Relaxed structures: Fm-3m Cu(110) on Pm-3m RuAl(110)

4 cells of Cu(110) on 3 of RuAl(110), with [1-10] along [1-11]; the film is strained by +2.2% and +2.2% in the plane and −1.3% along its normal. The learned potential PET-MAD placed the film on the substrate, for up to three pairs of terminations. DFT then relaxed up to 6 Å on each side of the interface, with the rest of the substrate held and the rest of the film rigid, and the same atoms of each slab alone.

The interface (Al18Cu40Ru18), relaxed in r2SCAN+rVV10:
76
Lattice="2.9786 4.2124 0 -5.9573 4.2124 0 0 0 38.4" pbc="T T F"
Ru -2.975 2.103 7.516
Ru 0.003 2.103 7.516
Al -4.465 4.21 7.55
Al -1.486 4.21 7.55
Al 1.493 4.21 7.55
Ru -2.975 6.316 7.516
Al -1.487 2.102 9.588
Ru -2.977 4.208 9.622
Ru 0.002 4.208 9.622
Al -4.466 6.315 9.588
Al -1.487 6.315 9.588
Ru -2.977 8.421 9.622
Ru -2.977 2.105 11.691
Ru 0.002 2.105 11.691
Al -4.467 4.211 11.707
Al -1.488 4.211 11.707
Al 1.491 4.211 11.707
Ru -2.977 6.317 11.691
Al -1.488 2.103 13.822
Al 1.465 2.095 13.796
Ru -2.951 4.216 13.796
Ru 0.001 4.21 13.84
Ru 2.953 4.203 13.796
Al -1.463 6.324 13.796
Al -4.468 4.209 15.779
Ru -0.008 2.11 15.948
Ru -2.978 6.315 15.858
Ru 0.009 6.309 15.948
Al -1.481 4.191 15.966
Al 1.481 4.227 15.966
Al -1.624 6.128 17.901
Al -4.333 6.501 17.901
Ru -3.215 4.12 18.008
Ru -5.721 4.296 18.008
Al -1.49 2.102 18.086
Ru -0.001 4.208 18.221
Cu 0.443 2.08 19.946
Cu -0.445 6.334 19.947
Cu -1.937 4.233 20.016
Cu 1.935 4.181 20.015
Cu -4.474 4.203 20.851
Cu -2.986 6.309 20.946
Cu -1.492 2.097 21.317
Cu -0.002 4.202 21.316
Cu 0.803 2.068 22.38
Cu -2.32 4.217 22.4
Cu 2.303 4.176 22.402
Cu -0.819 6.324 22.378
Cu -4.478 4.193 23.61
Cu -2.989 6.3 23.592
Cu -1.504 2.084 23.677
Cu -0.014 4.19 23.685
Cu 0.743 2.073 24.878
Cu -2.258 4.201 24.883
Cu 2.23 4.179 24.883
Cu -0.771 6.307 24.878
Cu -1.504 2.083 26.131
Cu -4.482 4.189 26.131
Cu -0.014 4.189 26.131
Cu -2.993 6.296 26.131
Cu 0.731 2.084 27.353
Cu -2.247 4.191 27.353
Cu 2.221 4.191 27.353
Cu -0.758 6.297 27.353
Cu -1.502 2.087 28.566
Cu -4.48 4.193 28.566
Cu -0.012 4.193 28.566
Cu -2.991 6.299 28.566
Cu 0.731 2.084 29.863
Cu -2.248 4.19 29.863
Cu 2.22 4.19 29.863
Cu -0.759 6.296 29.863
Cu -1.505 2.083 30.957
Cu -4.484 4.189 30.957
Cu -0.015 4.189 30.957
Cu -2.994 6.295 30.957

The strained slab of Fm-3m Cu(110) alone (Cu40), relaxed in r2SCAN+rVV10:
40
Lattice="2.9786 4.2124 0 -5.9573 4.2124 0 0 0 24" pbc="T T F"
Cu 0.727 2.085 6.502
Cu -2.252 4.19 6.502
Cu 2.216 4.191 6.502
Cu -0.762 6.297 6.502
Cu -1.507 2.084 7.604
Cu -4.486 4.19 7.603
Cu -0.018 4.19 7.604
Cu -2.997 6.297 7.603
Cu 0.726 2.082 8.894
Cu -2.253 4.189 8.894
Cu 2.215 4.188 8.894
Cu -0.764 6.296 8.894
Cu -1.509 2.081 10.119
Cu -4.488 4.188 10.119
Cu -0.02 4.188 10.119
Cu -2.999 6.294 10.119
Cu 0.724 2.08 11.371
Cu -2.255 4.186 11.371
Cu 2.213 4.187 11.371
Cu -0.765 6.293 11.371
Cu -1.51 2.08 12.616
Cu -4.489 4.186 12.616
Cu -0.021 4.186 12.616
Cu -3 6.292 12.616
Cu 0.725 2.081 13.838
Cu -2.254 4.187 13.838
Cu 2.214 4.187 13.838
Cu -0.765 6.293 13.838
Cu -1.508 2.083 15.051
Cu -4.487 4.19 15.051
Cu -0.019 4.19 15.051
Cu -2.997 6.296 15.051
Cu 0.724 2.08 16.348
Cu -2.255 4.186 16.348
Cu 2.213 4.187 16.348
Cu -0.765 6.293 16.348
Cu -1.512 2.079 17.442
Cu -4.49 4.185 17.442
Cu -0.022 4.185 17.442
Cu -3.001 6.292 17.442
